Relaxed structures: Pnma Sb2Se3(100) on F-43m CdS(110)

1 cell of Sb2Se3(100) on 2 of CdS(110), with [010] along [1-10]; the film is strained by +3.9% and +0.8% in the plane and −1.5% along its normal. The learned potential PET-MAD placed the film on the substrate, for up to three pairs of terminations. DFT then relaxed up to 6 Å on each side of the interface, with the rest of the substrate held and the rest of the film rigid, and the same atoms of each slab alone.

The strained slab of Pnma Sb2Se3(100) alone (16 Sb and 24 Se atoms), relaxed in r2SCAN+rVV10:
40
Lattice="4.1451 0 0 0 11.7241 0 0 0 35.84" pbc="T T F"
Se 2.067 4.186 6.594
Sb 4.134 2.504 7.388
Se 4.138 7.171 7.401
Se 2.063 0.457 8.441
Sb 2.063 6 8.639
Sb 4.138 9.928 9.399
Se 4.138 3.417 9.782
Se 2.068 8.523 10.472
Sb 2.022 1.527 10.787
Se 4.133 11.434 11.557
Se 2.119 5.629 12.481
Sb 0.046 7.388 13.246
Se 0.052 2.683 13.474
Se 2.123 9.319 14.28
Sb 2.125 4.015 14.597
Sb 0.048 11.673 15.293
Se 0.048 6.336 15.612
Se 2.121 1.257 16.428
Sb 2.125 8.278 16.653
Se 0.049 10.039 17.409
Se 2.122 4.179 18.38
Sb 0.046 2.418 19.143
Se 0.047 7.129 19.37
Se 2.117 0.497 20.202
Sb 2.119 5.798 20.495
Sb 0.05 9.859 21.215
Se 0.048 3.463 21.515
Se 2.123 8.545 22.344
Sb 2.115 1.536 22.573
Se 0.048 11.492 23.325
Se 2.119 5.629 24.295
Sb 0.028 7.416 25.084
Se 0.049 2.688 25.347
Se 2.128 9.304 26.089
Sb 2.119 4.093 26.437
Sb 0.05 0.183 27.223
Se 0.051 6.306 27.412
Se 2.123 1.352 28.457
Sb 2.122 8.393 28.483
Se 0.052 10.073 29.275
